Relaxed surfaces of Co2MnAl (Fm-3m)

Miller indices refer to the conventional cell with roughly a = 5.7 Å. A slab's termination, or an adsorbate's site, needn't be the most stable one. Unless it was free, the lattice is the bulk crystal's, which may come from another functional.

A (110) slab with H added as an adsorbate (Al10Co20HMn10, net moment 47 μB), relaxed in RPBE with the first 24 atoms held:
41
Lattice="4.0626 5.7453 0 -4.0626 5.7453 0 0 0 22.4051" pbc="T T F"
Mn 0 0 5.898
Al 0 2.873 5.86
Co -2.031 4.279 5.929
Co 2.031 4.279 5.929
Mn 0 5.745 5.898
Co -2.031 7.212 5.929
Co 2.031 7.212 5.929
Al 0 8.618 5.86
Co 0 1.442 7.927
Mn -2.031 2.873 7.9
Mn 2.031 2.873 7.9
Co 0 4.303 7.927
Al -2.031 5.745 7.924
Al 2.031 5.745 7.924
Co 0 7.188 7.927
Co 0 10.048 7.927
Mn 0 0 9.953
Al 0 2.873 9.953
Co -2.031 4.306 9.953
Co 2.031 4.306 9.953
Mn 0 5.745 9.953
Co -2.031 7.184 9.953
Co 2.031 7.184 9.953
Al 0 8.618 9.953
Co 0 1.437 11.975
Mn -2.031 2.875 12
Co 0 4.308 11.975
Al -2.031 5.745 11.979
Al 2.031 5.745 11.997
Co 0 7.182 11.975
Mn -2.031 8.616 12
Co 0 10.054 11.975
Al 0 2.873 14.021
Co -2.031 4.261 14.021
Co 2.031 4.261 13.994
Mn 0.011 5.745 14.025
Mn 4.052 5.745 14.025
Co -2.031 7.229 14.021
Co 2.031 7.23 13.994
Al 0 8.618 14.021
H -2.031 5.745 14.885

A (110) slab with S added as an adsorbate (Al10Co20Mn10S, net moment 46 μB), relaxed in RPBE with the first 24 atoms held:
41
Lattice="4.0626 5.7453 0 -4.0626 5.7453 0 0 0 22.4051" pbc="T T F"
Mn 0 0 5.898
Al 0 2.873 5.86
Co -2.031 4.279 5.929
Co 2.031 4.279 5.929
Mn 0 5.745 5.898
Co -2.031 7.212 5.929
Co 2.031 7.212 5.929
Al 0 8.618 5.86
Co 0 1.442 7.927
Mn -2.031 2.873 7.9
Mn 2.031 2.873 7.9
Co 0 4.303 7.927
Al -2.031 5.745 7.924
Al 2.031 5.745 7.924
Co 0 7.188 7.927
Co 0 10.048 7.927
Mn 0 0 9.953
Al 0 2.873 9.953
Co -2.031 4.306 9.953
Co 2.031 4.306 9.953
Mn 0 5.745 9.953
Co -2.031 7.184 9.953
Co 2.031 7.184 9.953
Al 0 8.618 9.953
Co 0.012 1.434 11.989
Mn 2.034 2.889 11.983
Co -0.005 4.313 11.987
Al -2.029 5.745 11.981
Al 2.036 5.745 11.987
Co -0.005 7.177 11.987
Mn 2.034 8.602 11.983
Co 0.012 10.057 11.989
Al -0.004 2.874 14.019
Co -2.032 4.231 14.011
Co 2.029 4.283 13.961
Co 2.029 7.208 13.961
Co -2.032 7.26 14.011
Al -0.004 8.617 14.019
Mn 0.002 5.745 14.098
Mn 4.062 5.745 14.098
S -2.026 5.746 15.565
